Relaxed structures: Fm-3m PbS(100) on Pnma BaCu2S2(100)

5 cells of PbS(100) on 2 of BaCu2S2(100), with [011] along [010]; the film is strained by −1.8% and −4.8% in the plane and +1.1% along its normal. The learned potential PET-MAD placed the film on the substrate, for up to three pairs of terminations. DFT then relaxed up to 6 Å on each side of the interface, with the rest of the substrate held and the rest of the film rigid, and the same atoms of each slab alone.

The interface (20 Ba, 40 Cu, 40 Pb and 80 S atoms), relaxed in r2SCAN+rVV10:
180
Lattice="4.003 0 0 0 20.6406 0 0 0 60.48" pbc="T T F"
S 2.999 4.749 7.602
S 2.999 15.069 7.602
Ba 0.996 6.804 8.3
Ba 0.996 17.125 8.3
Ba 3.003 1.929 8.624
Ba 3.003 12.249 8.624
S 0.999 9.922 9.161
S 0.999 20.242 9.161
Cu 2.989 4.747 9.918
Cu 2.989 15.067 9.918
Cu 3.001 9.119 10.064
Cu 3.001 19.439 10.064
S 1.002 3.42 10.6
S 1.002 13.74 10.6
S 3.002 6.902 10.873
S 3.002 17.222 10.873
Cu 1.001 1.106 11.209
Cu 1.001 11.426 11.209
Cu 0.989 5.642 11.48
Cu 0.989 15.963 11.48
S 3.002 0.397 12.141
S 3.002 10.718 12.141
Ba 1 8.5 12.883
Ba 1 18.82 12.883
Ba 3.002 3.335 13.08
Ba 3.002 13.655 13.08
S 1.001 5.578 13.842
S 1.001 15.898 13.842
Cu 3.002 0.453 14.533
Cu 3.002 10.773 14.533
Cu 3.002 6.324 14.774
Cu 3.002 16.644 14.774
S 1.001 1.728 15.109
S 1.001 12.049 15.109
S 3.002 8.592 15.465
S 3.002 18.912 15.465
Cu 1.001 3.996 15.799
Cu 1.001 14.317 15.799
Cu 1.001 9.867 16.04
Cu 1.001 20.188 16.04
S 3.002 4.742 16.731
S 3.002 15.063 16.731
Ba 1.001 6.986 17.494
Ba 1.001 17.306 17.494
Ba 3.002 1.825 17.674
Ba 3.002 12.146 17.674
S 1.001 9.902 18.436
S 1.001 20.223 18.436
Cu 3.002 4.707 19.127
Cu 3.002 15.028 19.127
Cu 3.002 9.156 19.369
Cu 3.002 19.477 19.369
S 1.001 3.432 19.703
S 1.001 13.752 19.703
S 3.002 6.888 20.059
S 3.002 17.209 20.059
Cu 1.001 1.164 20.393
Cu 1.001 11.484 20.393
Cu 1.001 5.613 20.634
Cu 1.001 15.933 20.634
S 3.002 0.418 21.326
S 3.002 10.738 21.326
Ba 1.001 8.495 22.088
Ba 1.001 18.815 22.088
Ba 3.002 3.335 22.268
Ba 3.002 13.655 22.268
S 1.001 5.578 23.03
S 1.001 15.898 23.03
Cu 3.002 0.453 23.722
Cu 3.002 10.773 23.722
Cu 3.002 6.324 23.963
Cu 3.002 16.644 23.963
S 1.001 1.728 24.297
S 1.001 12.049 24.297
S 3.002 8.592 24.653
S 3.002 18.912 24.653
Cu 1.001 20.127 24.921
Cu 1.001 3.932 25.013
Cu 1 14.323 25.003
Cu 1 9.828 25.224
S 3.002 4.667 25.823
S 3.002 15.081 25.895
Ba 1 6.896 26.607
Ba 3.001 12.093 26.773
Ba 1 17.315 26.828
Ba 3.002 1.752 26.975
S 1 9.889 27.701
Cu 2.994 14.814 28.332
Cu 3.004 4.676 28.382
Cu 3.001 9.096 28.355
S 1.002 20.314 28.446
S 1.001 3.571 28.704
S 0.999 13.495 28.69
Cu 3.003 19.313 28.907
S 2.999 6.927 29.008
S 3.002 16.968 29.201
Cu 0.999 11.365 29.554
Cu 0.997 5.886 29.71
Cu 1 1.532 29.769
Cu 0.992 15.6 29.768
S 0.997 10.488 31.624
Pb 2.998 12.695 31.646
Pb 2.997 4.197 31.724
Pb 2.998 8.356 31.747
Pb 2.998 0.025 31.825
S 0.996 2.117 31.959
S 0.997 6.251 32.005
S 0.997 14.716 31.951
Pb 2.997 16.766 32.098
S 0.997 18.745 32.088
S 2.997 12.528 34.585
S 2.997 4.254 34.708
S 2.997 8.414 34.695
S 2.998 0.144 34.767
Pb 0.995 6.32 34.848
Pb 0.994 10.482 34.75
Pb 0.996 2.205 34.868
Pb 0.995 14.591 34.873
Pb 0.996 18.744 34.912
S 2.998 16.646 34.997
Pb 2.996 0.142 37.856
S 0.995 2.206 37.856
Pb 2.996 4.27 37.856
S 0.995 6.334 37.856
Pb 2.996 8.398 37.856
S 0.995 10.462 37.856
Pb 2.996 12.526 37.856
S 0.995 14.59 37.856
Pb 2.996 16.654 37.856
S 0.995 18.718 37.856
S 2.996 0.142 40.86
Pb 0.995 2.206 40.86
S 2.996 4.27 40.86
Pb 0.995 6.334 40.86
S 2.996 8.398 40.86
Pb 0.995 10.462 40.86
S 2.996 12.526 40.86
Pb 0.995 14.59 40.86
S 2.996 16.654 40.86
Pb 0.995 18.718 40.86
Pb 2.996 0.142 43.863
S 0.995 2.206 43.863
Pb 2.996 4.27 43.863
S 0.995 6.334 43.863
Pb 2.996 8.398 43.863
S 0.995 10.462 43.863
Pb 2.996 12.526 43.863
S 0.995 14.59 43.863
Pb 2.996 16.654 43.863
S 0.995 18.718 43.863
S 2.996 0.142 46.867
Pb 0.995 2.206 46.867
S 2.996 4.27 46.867
Pb 0.995 6.334 46.867
S 2.996 8.398 46.867
Pb 0.995 10.462 46.867
S 2.996 12.526 46.867
Pb 0.995 14.59 46.867
S 2.996 16.654 46.867
Pb 0.995 18.718 46.867
Pb 2.999 0.142 49.971
Pb 2.999 4.27 49.971
Pb 2.999 8.398 49.971
Pb 2.999 12.526 49.971
Pb 2.999 16.654 49.971
S 0.999 2.205 50.055
S 0.999 6.333 50.055
S 0.999 10.461 50.055
S 0.999 14.59 50.055
S 0.999 18.718 50.055
S 3 0.142 52.77
S 3 4.27 52.77
S 3 8.399 52.77
S 3 12.527 52.77
S 3 16.655 52.77
Pb 0.999 2.201 52.88
Pb 0.999 6.329 52.88
Pb 0.999 10.458 52.88
Pb 0.999 14.586 52.88
Pb 0.999 18.714 52.88

The strained slab of Fm-3m PbS(100) alone (40 Pb and 40 S atoms), relaxed in r2SCAN+rVV10:
80
Lattice="4.003 0 0 0 20.6406 0 0 0 34.56" pbc="T T F"
Pb 2.997 0.138 6.762
Pb 2.997 4.264 6.759
Pb 2.996 8.39 6.762
Pb 2.996 12.519 6.764
Pb 2.997 16.65 6.764
S 0.995 2.207 6.874
S 0.995 6.332 6.873
S 0.995 10.459 6.875
S 0.995 14.59 6.873
S 0.996 18.721 6.877
S 2.998 0.142 9.589
S 2.998 4.27 9.588
S 2.998 8.397 9.589
S 2.998 12.526 9.589
S 2.998 16.655 9.589
Pb 0.995 2.205 9.67
Pb 0.995 6.334 9.67
Pb 0.995 10.463 9.669
Pb 0.995 14.591 9.671
Pb 0.995 18.719 9.673
Pb 2.994 0.142 12.777
S 0.992 2.206 12.777
Pb 2.994 4.27 12.777
S 0.992 6.334 12.777
Pb 2.994 8.398 12.777
S 0.992 10.462 12.777
Pb 2.994 12.526 12.777
S 0.992 14.59 12.777
Pb 2.994 16.654 12.777
S 0.992 18.718 12.777
S 2.994 0.142 15.78
Pb 0.992 2.206 15.78
S 2.994 4.27 15.78
Pb 0.992 6.334 15.78
S 2.994 8.398 15.78
Pb 0.992 10.462 15.78
S 2.994 12.526 15.78
Pb 0.992 14.59 15.78
S 2.994 16.654 15.78
Pb 0.992 18.718 15.78
Pb 2.994 0.142 18.784
S 0.992 2.206 18.784
Pb 2.994 4.27 18.784
S 0.992 6.334 18.784
Pb 2.994 8.398 18.784
S 0.992 10.462 18.784
Pb 2.994 12.526 18.784
S 0.992 14.59 18.784
Pb 2.994 16.654 18.784
S 0.992 18.718 18.784
S 2.994 0.142 21.788
Pb 0.992 2.206 21.788
S 2.994 4.27 21.788
Pb 0.992 6.334 21.788
S 2.994 8.398 21.788
Pb 0.992 10.462 21.788
S 2.994 12.526 21.788
Pb 0.992 14.59 21.788
S 2.994 16.654 21.788
Pb 0.992 18.718 21.788
Pb 2.996 0.142 24.892
Pb 2.996 4.27 24.892
Pb 2.996 8.398 24.892
Pb 2.996 12.526 24.892
Pb 2.996 16.654 24.892
S 0.996 2.205 24.975
S 0.996 6.333 24.975
S 0.996 10.461 24.975
S 0.996 14.59 24.975
S 0.996 18.718 24.975
S 2.998 0.142 27.691
S 2.998 4.27 27.691
S 2.998 8.399 27.691
S 2.998 12.527 27.691
S 2.998 16.655 27.691
Pb 0.996 2.201 27.801
Pb 0.996 6.329 27.801
Pb 0.996 10.458 27.801
Pb 0.996 14.586 27.801
Pb 0.996 18.714 27.801

The interface (20 Ba, 40 Cu, 40 Pb and 80 S atoms), relaxed in r2SCAN+rVV10:
180
Lattice="4.003 0 0 0 20.6406 0 0 0 60.48" pbc="T T F"
Ba 2.999 3.756 7.398
Ba 2.999 14.076 7.398
S 1 5.883 7.87
S 1 16.203 7.87
Cu 3 6.907 8.249
Cu 3 17.227 8.249
Cu 3.002 0.653 8.807
Cu 3.002 10.974 8.807
S 0.999 1.858 8.877
S 0.999 12.179 8.877
S 3.005 8.803 9.438
S 3.005 19.124 9.438
Cu 0.998 4.135 9.782
Cu 0.998 14.455 9.782
Cu 1.003 9.844 10.022
Cu 1.003 20.164 10.022
S 3.001 4.71 10.737
S 3.001 15.03 10.737
Ba 0.999 7.029 11.319
Ba 0.999 17.35 11.319
Ba 3.001 1.825 11.717
Ba 3.001 12.146 11.717
S 1.001 9.932 12.411
S 1.001 20.252 12.411
Cu 3.002 4.707 13.066
Cu 3.002 15.028 13.066
Cu 3.002 9.156 13.307
Cu 3.002 19.477 13.307
S 1.001 3.432 13.641
S 1.001 13.752 13.641
S 3.002 6.888 13.997
S 3.002 17.209 13.997
Cu 1.001 1.164 14.332
Cu 1.001 11.484 14.332
Cu 1.001 5.613 14.573
Cu 1.001 15.933 14.573
S 3.002 0.418 15.264
S 3.002 10.738 15.264
Ba 1.001 8.495 16.026
Ba 1.001 18.815 16.026
Ba 3.002 3.335 16.207
Ba 3.002 13.655 16.207
S 1.001 5.578 16.969
S 1.001 15.898 16.969
Cu 3.002 0.453 17.66
Cu 3.002 10.773 17.66
Cu 3.002 6.324 17.901
Cu 3.002 16.644 17.901
S 1.001 1.728 18.236
S 1.001 12.049 18.236
S 3.002 8.592 18.592
S 3.002 18.912 18.592
Cu 1.001 3.996 18.926
Cu 1.001 14.317 18.926
Cu 1.001 9.867 19.167
Cu 1.001 20.188 19.167
S 3.002 4.742 19.858
S 3.002 15.063 19.858
Ba 1.001 6.986 20.621
Ba 1.001 17.306 20.621
Ba 3.002 1.825 20.801
Ba 3.002 12.146 20.801
S 1.001 9.902 21.563
S 1.001 20.223 21.563
Cu 3.002 4.707 22.254
Cu 3.002 15.028 22.254
Cu 3.002 9.156 22.496
Cu 3.002 19.477 22.496
S 1.001 3.432 22.83
S 1.001 13.752 22.83
S 3.002 6.888 23.186
S 3.002 17.209 23.186
Cu 1.001 1.164 23.52
Cu 1.001 11.484 23.52
Cu 1.001 5.613 23.761
Cu 1.001 15.933 23.761
S 3.002 0.411 24.406
S 3.002 10.747 24.419
Ba 1.001 8.547 25.063
Ba 1.001 18.848 25.08
Ba 3.002 3.253 25.628
Ba 3.002 13.613 25.577
S 1.001 5.604 26.099
S 1 15.942 26.101
Cu 3.002 6.451 26.697
Cu 3.002 0.341 26.838
Cu 3.002 10.688 26.845
Cu 3.002 16.707 26.832
S 1.001 1.381 27.382
S 1.001 11.706 27.418
S 3.002 8.426 27.895
S 3.002 18.74 27.947
Cu 1 9.552 28.078
Cu 1 19.88 28.054
Cu 0.999 13.553 28.635
Cu 1 3.056 28.864
S 3.001 14.526 28.887
S 3.001 4.049 29.103
Ba 1 6.34 29.261
Ba 1 16.746 29.386
Pb 3.003 12.289 30.973
Pb 3.001 20.393 31.883
S 1 1.703 32.036
Pb 3.001 3.847 31.977
S 1 10.194 31.995
Pb 3.002 8.226 32.059
S 1.001 13.9 32.137
S 1 18.14 32.141
S 1 5.901 32.21
Pb 3.001 16.073 32.372
S 3.001 20.337 34.714
S 3.001 8.004 34.772
Pb 0.999 1.803 34.925
Pb 1 10.122 34.883
S 3.001 3.836 35.05
Pb 1 5.903 35.024
Pb 1 14.005 35.041
S 3.001 16.203 35.019
Pb 0.999 18.33 35.022
S 3.001 12.082 35.131
S 1 1.757 38.044
Pb 3.001 3.821 38.044
S 1 5.885 38.044
Pb 3.001 7.949 38.044
S 1 10.013 38.044
Pb 3.001 12.077 38.044
S 1 14.141 38.044
Pb 3.001 16.205 38.044
S 1 18.269 38.044
Pb 3.001 20.333 38.044
Pb 1 1.757 41.048
S 3.001 3.821 41.048
Pb 1 5.885 41.048
S 3.001 7.949 41.048
Pb 1 10.013 41.048
S 3.001 12.077 41.048
Pb 1 14.141 41.048
S 3.001 16.205 41.048
Pb 1 18.269 41.048
S 3.001 20.333 41.048
S 1 1.757 44.051
Pb 3.001 3.821 44.051
S 1 5.885 44.051
Pb 3.001 7.949 44.051
S 1 10.013 44.051
Pb 3.001 12.077 44.051
S 1 14.141 44.051
Pb 3.001 16.205 44.051
S 1 18.269 44.051
Pb 3.001 20.333 44.051
Pb 1 1.757 47.055
S 3.001 3.821 47.055
Pb 1 5.885 47.055
S 3.001 7.949 47.055
Pb 1 10.013 47.055
S 3.001 12.077 47.055
Pb 1 14.141 47.055
S 3.001 16.205 47.055
Pb 1 18.269 47.055
S 3.001 20.333 47.055
S 1.004 1.756 50.243
Pb 3.004 3.821 50.159
S 1.004 5.884 50.243
Pb 3.004 7.949 50.159
S 1.004 10.012 50.243
Pb 3.004 12.077 50.159
S 1.004 14.14 50.243
Pb 3.004 16.205 50.159
S 1.004 18.269 50.243
Pb 3.004 20.333 50.159
S 3.005 3.821 52.959
S 3.005 7.949 52.959
S 3.005 12.078 52.959
S 3.005 16.206 52.959
S 3.005 20.334 52.959
Pb 1.003 1.752 53.069
Pb 1.003 5.88 53.069
Pb 1.003 10.008 53.069
Pb 1.003 14.137 53.069
Pb 1.003 18.265 53.069

The interface (20 Ba, 40 Cu, 40 Pb and 80 S atoms), relaxed in r2SCAN+rVV10:
180
Lattice="4.003 0 0 0 20.6406 0 0 0 60.48" pbc="T T F"
Cu 3 0.571 7.451
Cu 3 10.891 7.451
S 1 1.627 7.681
S 1 11.947 7.681
Cu 2.996 6.444 7.858
Cu 2.996 16.764 7.858
S 3.004 8.588 8.052
S 3.004 18.908 8.052
Cu 1.001 3.749 8.467
Cu 1.001 14.069 8.467
Cu 1.001 9.752 8.626
Cu 1.001 20.072 8.626
S 3.003 4.676 9.118
S 3.003 14.996 9.118
Ba 0.996 6.991 10.188
Ba 0.996 17.311 10.188
Ba 3.001 1.757 10.305
Ba 3.001 12.077 10.305
S 1 9.885 11.085
S 1 20.205 11.085
Cu 3.001 4.66 11.744
Cu 3.001 14.981 11.744
Cu 3.001 9.134 11.98
Cu 3.001 19.454 11.98
S 1.001 3.432 12.302
S 1.001 13.752 12.302
S 3.002 6.888 12.658
S 3.002 17.209 12.658
Cu 1.001 1.164 12.992
Cu 1.001 11.484 12.992
Cu 1.001 5.613 13.233
Cu 1.001 15.933 13.233
S 3.002 0.418 13.925
S 3.002 10.738 13.925
Ba 1.001 8.495 14.687
Ba 1.001 18.815 14.687
Ba 3.002 3.335 14.867
Ba 3.002 13.655 14.867
S 1.001 5.578 15.63
S 1.001 15.898 15.63
Cu 3.002 0.453 16.321
Cu 3.002 10.773 16.321
Cu 3.002 6.324 16.562
Cu 3.002 16.644 16.562
S 1.001 1.728 16.896
S 1.001 12.049 16.896
S 3.002 8.592 17.252
S 3.002 18.912 17.252
Cu 1.001 3.996 17.587
Cu 1.001 14.317 17.587
Cu 1.001 9.867 17.828
Cu 1.001 20.188 17.828
S 3.002 4.742 18.519
S 3.002 15.063 18.519
Ba 1.001 6.986 19.281
Ba 1.001 17.306 19.281
Ba 3.002 1.825 19.462
Ba 3.002 12.146 19.462
S 1.001 9.902 20.224
S 1.001 20.223 20.224
Cu 3.002 4.707 20.915
Cu 3.002 15.028 20.915
Cu 3.002 9.156 21.156
Cu 3.002 19.477 21.156
S 1.001 3.432 21.491
S 1.001 13.752 21.491
S 3.002 6.888 21.846
S 3.002 17.209 21.846
Cu 1.001 1.164 22.181
Cu 1.001 11.484 22.181
Cu 1.001 5.613 22.422
Cu 1.001 15.933 22.422
S 3.002 0.418 23.113
S 3.002 10.738 23.113
Ba 1.003 8.478 23.862
Ba 1.002 18.804 23.851
Ba 3.004 3.353 24.05
Ba 3.003 13.649 24.083
S 1.003 5.577 24.78
S 1.001 15.895 24.811
Cu 3.007 0.455 25.478
Cu 3.006 10.76 25.515
Cu 3.005 6.283 25.766
Cu 3.003 16.583 25.784
S 1.004 1.737 26.045
S 1.004 12.043 26.137
S 3.008 8.549 26.4
S 3.005 18.89 26.404
Cu 1.005 3.987 26.788
Cu 1.008 9.803 26.944
Cu 1.001 14.266 26.912
Cu 1.007 20.232 26.95
S 3.006 4.747 27.664
S 3.002 15.08 27.76
Ba 1 17.367 28.367
Ba 1.007 6.955 28.52
Ba 3.011 1.829 28.61
Ba 3.013 12.048 28.728
S 1.012 9.92 29.264
S 1.01 20.296 29.276
S 3.027 6.86 31.216
S 3.031 2.733 31.765
Pb 1.028 8.981 31.802
Pb 1.027 0.523 31.902
Pb 1.032 4.821 31.965
Pb 1.028 13.078 32.063
S 3.031 15.131 32.119
Pb 1.031 17.195 32.144
S 3.029 11.058 32.155
S 3.03 19.18 32.248
Pb 3.033 2.721 34.828
S 1.032 4.841 34.836
S 1.031 13.056 34.823
Pb 3.032 10.966 34.948
Pb 3.033 15.122 34.948
S 1.031 17.194 34.89
S 1.032 0.719 35.044
Pb 3.033 6.92 35.03
Pb 3.033 19.313 35.01
S 1.031 8.917 35.068
Pb 1.032 0.695 37.984
S 3.033 2.759 37.984
Pb 1.032 4.823 37.984
S 3.033 6.887 37.984
Pb 1.032 8.951 37.984
S 3.033 11.015 37.984
Pb 1.032 13.079 37.984
S 3.033 15.143 37.984
Pb 1.032 17.207 37.984
S 3.033 19.271 37.984
S 1.032 0.695 40.988
Pb 3.033 2.759 40.988
S 1.032 4.823 40.988
Pb 3.033 6.887 40.988
S 1.032 8.951 40.988
Pb 3.033 11.015 40.988
S 1.032 13.079 40.988
Pb 3.033 15.143 40.988
S 1.032 17.207 40.988
Pb 3.033 19.271 40.988
Pb 1.032 0.695 43.992
S 3.033 2.759 43.992
Pb 1.032 4.823 43.992
S 3.033 6.887 43.992
Pb 1.032 8.951 43.992
S 3.033 11.015 43.992
Pb 1.032 13.079 43.992
S 3.033 15.143 43.992
Pb 1.032 17.207 43.992
S 3.033 19.271 43.992
S 1.032 0.695 46.995
Pb 3.033 2.759 46.995
S 1.032 4.823 46.995
Pb 3.033 6.887 46.995
S 1.032 8.951 46.995
Pb 3.033 11.015 46.995
S 1.032 13.079 46.995
Pb 3.033 15.143 46.995
S 1.032 17.207 46.995
Pb 3.033 19.271 46.995
Pb 1.035 0.695 50.1
Pb 1.035 4.823 50.1
Pb 1.035 8.951 50.1
Pb 1.035 13.079 50.1
Pb 1.035 17.207 50.1
S 3.037 2.758 50.183
S 3.037 6.886 50.183
S 3.037 11.014 50.183
S 3.037 15.143 50.183
S 3.037 19.271 50.183
S 1.036 0.695 52.899
S 1.036 4.824 52.899
S 1.036 8.952 52.899
S 1.036 13.08 52.899
S 1.036 17.208 52.899
Pb 3.037 2.754 53.009
Pb 3.037 6.883 53.009
Pb 3.037 11.011 53.009
Pb 3.037 15.139 53.009
Pb 3.037 19.267 53.009
